Relaxed structures: Fm-3m ScSe(100) on P63/m Nb3Te4(10-10)

8 cells of ScSe(100) on 3 of Nb3Te4(10-10), with [010] along [1-210]; the film is strained by +0.3% and −1.4% in the plane and +0.4% along its normal. The learned potential PET-MAD placed the film on the substrate, for up to three pairs of terminations. DFT then relaxed up to 6 Å on each side of the interface, with the rest of the substrate held and the rest of the film rigid, and the same atoms of each slab alone.

The interface (36 Nb, 40 Sc, 40 Se and 48 Te atoms), relaxed in r2SCAN+rVV10:
164
Lattice="0 10.7519 0 -10.9446 0 0 0 0 44.8" pbc="T T F"
Te -8.206 1.991 7.25
Te -4.557 1.991 7.25
Te -0.909 1.991 7.25
Te -10.031 5.29 7.566
Te -6.383 5.29 7.566
Te -2.735 5.29 7.566
Te -10.032 9.3 7.753
Te -6.384 9.3 7.753
Te -2.735 9.3 7.753
Nb -8.208 7.309 8.485
Nb -4.559 7.309 8.485
Nb -0.911 7.309 8.485
Nb -10.032 1.357 9.217
Nb -6.384 1.357 9.217
Nb -2.736 1.357 9.217
Nb -8.209 3.821 9.331
Nb -4.561 3.821 9.331
Nb -0.913 3.821 9.331
Nb -10.034 8.433 10.446
Nb -6.386 8.433 10.446
Nb -2.738 8.433 10.446
Te -8.207 10.644 10.885
Te -4.559 10.644 10.885
Te -0.911 10.644 10.885
Te -8.211 6.372 11.043
Te -4.563 6.372 11.043
Te -0.914 6.372 11.043
Te -10.032 3.154 11.332
Te -6.383 3.154 11.332
Te -2.735 3.154 11.332
Nb -10.033 0.667 13.03
Nb -6.384 0.667 13.03
Nb -2.736 0.667 13.03
Te -10.033 8.653 13.372
Te -6.384 8.653 13.372
Te -2.736 8.653 13.372
Te -8.208 2.099 14.574
Te -4.56 2.099 14.574
Te -0.912 2.099 14.574
Nb -8.208 10.085 14.916
Nb -4.56 10.085 14.916
Nb -0.912 10.085 14.916
Te -8.208 7.535 16.51
Te -4.56 7.535 16.51
Te -0.912 7.535 16.51
Te -10.033 0 17.077
Te -6.384 0 17.077
Te -2.736 0 17.077
Te -10.033 4.258 17.111
Te -6.384 4.258 17.111
Te -2.736 4.258 17.111
Nb -8.208 2.205 17.58
Nb -4.56 2.205 17.58
Nb -0.912 2.205 17.58
Nb -10.033 6.914 18.523
Nb -6.384 6.914 18.523
Nb -2.736 6.914 18.523
Nb -8.208 9.214 18.735
Nb -4.56 9.214 18.735
Nb -0.912 9.214 18.735
Nb -10.073 3.175 19.688
Nb -6.344 3.175 19.688
Nb -2.736 3.16 19.668
Te -4.559 1.118 20.16
Te -0.914 1.118 20.16
Te -8.209 1.169 20.189
Te -8.209 5.324 20.205
Te -4.545 5.376 20.169
Te -0.928 5.376 20.169
Te -10.021 8.604 20.738
Te -6.396 8.604 20.738
Te -2.736 8.643 20.717
Nb -10.073 5.974 22.329
Nb -6.344 5.973 22.329
Nb -2.736 6.146 22.311
Te -2.736 3.324 22.681
Te -10.147 3.189 22.901
Te -6.271 3.189 22.901
Te -4.608 7.686 23.716
Te -0.865 7.686 23.717
Te -8.209 7.374 23.805
Nb -8.209 4.639 24.124
Nb -4.442 4.893 24.196
Nb -1.031 4.893 24.196
Sc -2.738 6.603 25.893
Se -2.738 3.748 26.28
Se -5.477 0.866 26.377
Se -0.001 0.866 26.377
Se -8.211 3.652 26.558
Se -5.452 6.223 26.607
Se -0.025 6.223 26.608
Sc -8.211 6.392 26.648
Se -8.211 9.093 26.645
Se -2.739 9.156 26.602
Sc -10.903 3.508 26.686
Sc -5.519 3.508 26.686
Sc -5.444 8.922 26.693
Sc -0.035 8.923 26.693
Sc -8.211 0.976 26.768
Sc -2.739 1.066 26.762
Sc -2.74 3.604 29.08
Sc -5.449 0.91 29.188
Sc -0.029 0.909 29.188
Sc -8.211 3.643 29.235
Sc -10.94 6.271 29.287
Sc -5.483 6.271 29.286
Se -2.739 6.319 29.271
Sc -8.212 8.983 29.313
Sc -2.739 9.044 29.296
Se -8.211 0.936 29.377
Se -2.739 0.952 29.376
Se -5.466 3.593 29.354
Se -0.012 3.593 29.354
Se -8.211 6.315 29.357
Se -5.474 8.98 29.354
Se -0.004 8.98 29.354
Sc -8.211 0.931 32.052
Se -5.475 0.931 32.052
Sc -2.739 0.931 32.052
Se -0.003 0.931 32.052
Se -8.211 3.619 32.052
Sc -5.475 3.619 32.052
Se -2.739 3.619 32.052
Sc -0.003 3.619 32.052
Sc -8.211 6.307 32.052
Se -5.475 6.307 32.052
Sc -2.739 6.307 32.052
Se -0.003 6.307 32.052
Se -8.211 8.995 32.052
Sc -5.475 8.995 32.052
Se -2.739 8.995 32.052
Sc -0.003 8.995 32.052
Se -8.216 0.921 34.702
Se -2.743 0.921 34.702
Se -5.479 3.609 34.702
Se -0.007 3.609 34.702
Se -8.216 6.297 34.702
Se -2.743 6.297 34.702
Se -5.479 8.985 34.702
Se -0.007 8.985 34.702
Sc -5.478 0.921 34.852
Sc -0.006 0.921 34.852
Sc -8.214 3.609 34.852
Sc -2.742 3.609 34.852
Sc -5.478 6.297 34.852
Sc -0.006 6.297 34.852
Sc -8.214 8.985 34.852
Sc -2.742 8.985 34.852
Sc -8.217 0.927 37.271
Sc -2.744 0.927 37.271
Sc -5.48 3.615 37.271
Sc -0.008 3.615 37.271
Sc -8.217 6.303 37.271
Sc -2.744 6.303 37.271
Sc -5.48 8.991 37.271
Sc -0.008 8.991 37.271
Se -5.481 0.925 37.641
Se -0.009 0.925 37.641
Se -8.217 3.613 37.641
Se -2.745 3.613 37.641
Se -5.481 6.301 37.641
Se -0.009 6.301 37.641
Se -8.217 8.989 37.641
Se -2.745 8.989 37.641

The strained slab of Fm-3m ScSe(100) alone (40 Sc and 40 Se atoms), relaxed in r2SCAN+rVV10:
80
Lattice="0 10.7519 0 -10.9446 0 0 0 0 25.6" pbc="T T F"
Se -5.472 0.922 7.099
Se 0 0.922 7.099
Se -8.208 3.61 7.099
Se -2.736 3.61 7.099
Se -5.472 6.298 7.099
Se 0 6.298 7.099
Se -8.208 8.986 7.099
Se -2.736 8.986 7.099
Sc -8.208 0.922 7.563
Sc -2.736 0.922 7.563
Sc -5.472 3.61 7.563
Sc 0 3.61 7.563
Sc -8.208 6.298 7.563
Sc -2.736 6.298 7.563
Sc -5.472 8.986 7.563
Sc 0.001 8.986 7.563
Sc -10.943 0.922 9.902
Sc -5.471 0.922 9.902
Sc -8.208 3.61 9.902
Sc -2.735 3.609 9.901
Sc -10.943 6.298 9.902
Sc -5.471 6.298 9.902
Sc -8.208 8.985 9.902
Sc -2.735 8.986 9.902
Se -8.207 0.922 10.157
Se -2.735 0.922 10.157
Se -5.471 3.61 10.157
Se 0.001 3.61 10.157
Se -8.207 6.298 10.157
Se -2.735 6.298 10.157
Se -5.471 8.986 10.157
Se 0.001 8.986 10.157
Se -10.942 0.925 12.809
Sc -8.206 0.925 12.809
Se -5.47 0.925 12.809
Sc -2.733 0.925 12.809
Sc -10.942 3.613 12.809
Se -8.206 3.613 12.809
Sc -5.47 3.613 12.809
Se -2.733 3.613 12.809
Se -10.942 6.301 12.809
Sc -8.206 6.301 12.809
Se -5.47 6.301 12.809
Sc -2.733 6.301 12.809
Sc -10.942 8.989 12.809
Se -8.206 8.989 12.809
Sc -5.47 8.989 12.809
Se -2.733 8.989 12.809
Se -8.21 0.916 15.459
Se -2.738 0.916 15.459
Se -5.474 3.604 15.459
Se -0.002 3.604 15.459
Se -8.21 6.292 15.459
Se -2.738 6.292 15.459
Se -5.474 8.98 15.459
Se -0.002 8.98 15.459
Sc -5.473 0.915 15.608
Sc -0.001 0.915 15.608
Sc -8.209 3.603 15.608
Sc -2.737 3.603 15.608
Sc -5.473 6.291 15.608
Sc -0.001 6.291 15.608
Sc -8.209 8.979 15.608
Sc -2.737 8.979 15.608
Sc -8.211 0.921 18.028
Sc -2.739 0.921 18.028
Sc -5.475 3.609 18.028
Sc -0.003 3.609 18.028
Sc -8.211 6.297 18.028
Sc -2.739 6.297 18.028
Sc -5.475 8.985 18.028
Sc -0.003 8.985 18.028
Se -5.475 0.919 18.398
Se -0.003 0.919 18.398
Se -8.212 3.607 18.398
Se -2.739 3.607 18.398
Se -5.475 6.295 18.398
Se -0.003 6.295 18.398
Se -8.212 8.983 18.398
Se -2.739 8.983 18.398

The interface (36 Nb, 40 Sc, 40 Se and 48 Te atoms), relaxed in r2SCAN+rVV10:
164
Lattice="0 10.7519 0 -10.9446 0 0 0 0 44.8" pbc="T T F"
Te -10.031 3.239 7.124
Te -6.383 3.239 7.124
Te -2.735 3.239 7.124
Nb -10.032 5.915 7.12
Nb -6.384 5.915 7.12
Nb -2.736 5.915 7.12
Te -8.21 7.57 8.385
Te -4.562 7.57 8.385
Te -0.914 7.57 8.385
Nb -8.206 4.706 8.759
Nb -4.558 4.706 8.759
Nb -0.909 4.706 8.759
Te -8.21 2.136 10.388
Te -4.562 2.136 10.388
Te -0.913 2.136 10.388
Te -10.031 5.372 10.95
Te -6.383 5.372 10.95
Te -2.735 5.372 10.95
Te -10.032 9.61 10.965
Te -6.384 9.61 10.965
Te -2.736 9.61 10.965
Nb -8.21 7.571 11.448
Nb -4.562 7.571 11.448
Nb -0.913 7.571 11.448
Nb -10.033 1.538 12.396
Nb -6.384 1.538 12.396
Nb -2.736 1.538 12.396
Nb -8.208 3.838 12.608
Nb -4.56 3.838 12.608
Nb -0.912 3.838 12.608
Nb -10.033 8.547 13.551
Nb -6.384 8.547 13.551
Nb -2.736 8.547 13.551
Te -8.208 6.494 14.019
Te -4.56 6.494 14.019
Te -0.912 6.494 14.019
Te -8.208 0 14.054
Te -4.56 0 14.054
Te -0.912 0 14.054
Te -10.033 3.217 14.621
Te -6.384 3.217 14.621
Te -2.736 3.217 14.621
Nb -10.033 0.667 16.215
Nb -6.384 0.667 16.215
Nb -2.736 0.667 16.215
Te -10.033 8.653 16.556
Te -6.384 8.653 16.556
Te -2.736 8.653 16.556
Te -8.208 2.099 17.759
Te -4.56 2.099 17.759
Te -0.912 2.099 17.759
Nb -8.208 10.085 18.1
Nb -4.56 10.085 18.1
Nb -0.912 10.085 18.1
Te -8.209 7.499 19.688
Te -4.564 7.51 19.744
Te -0.909 7.51 19.744
Te -10.023 4.289 20.177
Te -6.394 4.289 20.177
Te -2.736 4.255 20.16
Te -2.736 0.021 20.287
Te -10.01 10.74 20.251
Te -6.407 10.74 20.251
Nb -8.209 2.224 20.681
Nb -4.617 2.219 20.718
Nb -0.855 2.219 20.718
Nb -9.972 6.834 21.704
Nb -6.445 6.834 21.704
Nb -2.736 6.877 21.756
Nb -8.208 9.135 21.916
Nb -4.621 9.248 21.895
Nb -0.852 9.249 21.895
Nb -9.99 3.222 22.707
Nb -6.428 3.222 22.707
Nb -2.735 3.242 22.688
Te -8.209 1.164 23.308
Te -4.515 5.309 23.441
Te -0.957 5.31 23.442
Te -4.593 1.292 23.478
Te -0.879 1.291 23.477
Te -8.209 5.251 23.604
Te -2.736 8.79 23.821
Te -10.104 8.448 23.895
Te -6.313 8.447 23.896
Sc -8.209 9.858 25.645
Sc -2.737 4.572 25.756
Sc -8.21 4.564 26.555
Se -8.209 1.767 26.706
Sc -5.445 1.816 26.748
Sc -0.029 1.816 26.748
Se -2.737 1.867 26.689
Se -5.455 4.498 26.706
Se -0.019 4.498 26.707
Sc -2.737 9.787 26.693
Se -2.737 7.07 26.803
Sc -10.924 7.216 26.795
Sc -5.495 7.217 26.795
Se -8.21 7.287 26.807
Se -10.921 9.914 26.774
Se -5.497 9.914 26.774
Sc -8.21 1.802 29.411
Sc -2.737 1.787 29.414
Sc -10.922 4.476 29.416
Se -8.21 4.479 29.407
Sc -5.498 4.476 29.416
Sc -5.453 9.864 29.45
Se -2.737 9.858 29.447
Sc -0.022 9.864 29.45
Se -5.473 1.797 29.471
Se -0.002 1.797 29.471
Se -2.737 4.476 29.461
Sc -8.21 7.154 29.474
Se -5.472 7.168 29.491
Sc -2.738 7.174 29.472
Se -0.003 7.168 29.491
Se -8.21 9.858 29.473
Se -8.21 1.794 32.204
Sc -5.473 1.794 32.204
Se -2.737 1.794 32.204
Sc -0.001 1.794 32.204
Sc -8.21 4.482 32.204
Se -5.473 4.482 32.204
Sc -2.737 4.482 32.204
Se -0.001 4.482 32.204
Se -8.21 7.17 32.204
Sc -5.473 7.17 32.204
Se -2.737 7.17 32.204
Sc -0.001 7.17 32.204
Sc -8.21 9.858 32.204
Se -5.473 9.858 32.204
Sc -2.737 9.858 32.204
Se -0.001 9.858 32.204
Se -5.478 1.785 34.854
Se -0.006 1.785 34.854
Se -8.214 4.473 34.854
Se -2.742 4.473 34.854
Se -5.478 7.161 34.854
Se -0.006 7.161 34.854
Se -8.214 9.849 34.854
Se -2.742 9.849 34.854
Sc -8.213 1.784 35.004
Sc -2.741 1.784 35.004
Sc -5.477 4.472 35.004
Sc -0.005 4.472 35.004
Sc -8.213 7.16 35.004
Sc -2.741 7.16 35.004
Sc -5.477 9.848 35.004
Sc -0.005 9.848 35.004
Sc -5.479 1.79 37.423
Sc -0.007 1.79 37.423
Sc -8.215 4.478 37.423
Sc -2.743 4.478 37.423
Sc -5.479 7.166 37.423
Sc -0.007 7.166 37.423
Sc -8.215 9.854 37.423
Sc -2.743 9.854 37.423
Se -8.216 1.788 37.793
Se -2.743 1.788 37.793
Se -5.479 4.476 37.793
Se -0.007 4.476 37.793
Se -8.216 7.165 37.793
Se -2.743 7.165 37.793
Se -5.479 9.852 37.793
Se -0.007 9.852 37.793
